Relaxed surfaces of Mo3Ge (Pm-3n)

Miller indices refer to the conventional cell with roughly a = 4.9 Å. A slab's termination, or an adsorbate's site, needn't be the most stable one. Unless it was free, the lattice is the bulk crystal's, which may come from another functional.

A (100) slab with C added as an adsorbate (CGe8Mo24), relaxed in RPBE with the first 23 atoms held:
33
Lattice="7.0466 0 0 0 7.0466 0 0 0 24.5454" pbc="T T F"
Mo 1.762 1.762 6.332
Ge 3.609 3.609 7.093
Ge 6.961 6.961 7.093
Mo 4.357 0.951 7.459
Mo 6.213 2.572 7.459
Mo 0.951 4.357 7.459
Mo 2.572 6.213 7.459
Mo 5.285 5.285 8.322
Mo 1.762 1.762 8.599
Mo 6.197 0.891 9.767
Mo 4.373 2.632 9.767
Ge 7.033 3.537 9.821
Mo 2.632 4.373 9.767
Mo 0.891 6.197 9.767
Ge 3.537 7.033 9.821
Mo 5.285 5.285 10.876
Mo 1.762 1.762 11.17
Ge 0.013 0.013 12.225
Ge 3.51 3.51 12.225
Mo 4.414 0.85 12.278
Mo 6.155 2.673 12.278
Mo 0.85 4.414 12.278
Mo 2.673 6.155 12.278
Mo 5.265 5.265 13.464
Mo 1.795 1.795 13.709
Mo 6.159 0.839 14.589
Mo 0.839 6.159 14.589
Mo 4.473 2.642 14.66
Mo 2.642 4.473 14.66
Ge 3.492 0.059 14.876
Ge 0.059 3.492 14.876
Mo 5.26 5.26 15.874
C 3.929 3.929 16.18

A (100) slab with O added as an adsorbate (Ge8Mo24O), relaxed in RPBE with the first 23 atoms held:
33
Lattice="7.0466 0 0 0 7.0466 0 0 0 24.5454" pbc="T T F"
Mo 1.762 1.762 6.332
Ge 3.609 3.609 7.093
Ge 6.961 6.961 7.093
Mo 4.357 0.951 7.459
Mo 6.213 2.572 7.459
Mo 0.951 4.357 7.459
Mo 2.572 6.213 7.459
Mo 5.285 5.285 8.322
Mo 1.762 1.762 8.599
Mo 6.197 0.891 9.767
Mo 4.373 2.632 9.767
Ge 7.033 3.537 9.821
Mo 2.632 4.373 9.767
Mo 0.891 6.197 9.767
Ge 3.537 7.033 9.821
Mo 5.285 5.285 10.876
Mo 1.762 1.762 11.17
Ge 0.013 0.013 12.225
Ge 3.51 3.51 12.225
Mo 4.414 0.85 12.278
Mo 6.155 2.673 12.278
Mo 0.85 4.414 12.278
Mo 2.673 6.155 12.278
Mo 5.29 5.29 13.469
Mo 1.759 1.759 13.712
Mo 6.051 0.868 14.631
Mo 4.462 2.688 14.588
Mo 2.689 4.462 14.588
Mo 0.868 6.05 14.631
Ge 3.422 0.061 14.905
Ge 0.061 3.421 14.905
Mo 5.331 5.33 15.759
O 6.747 6.747 16.185
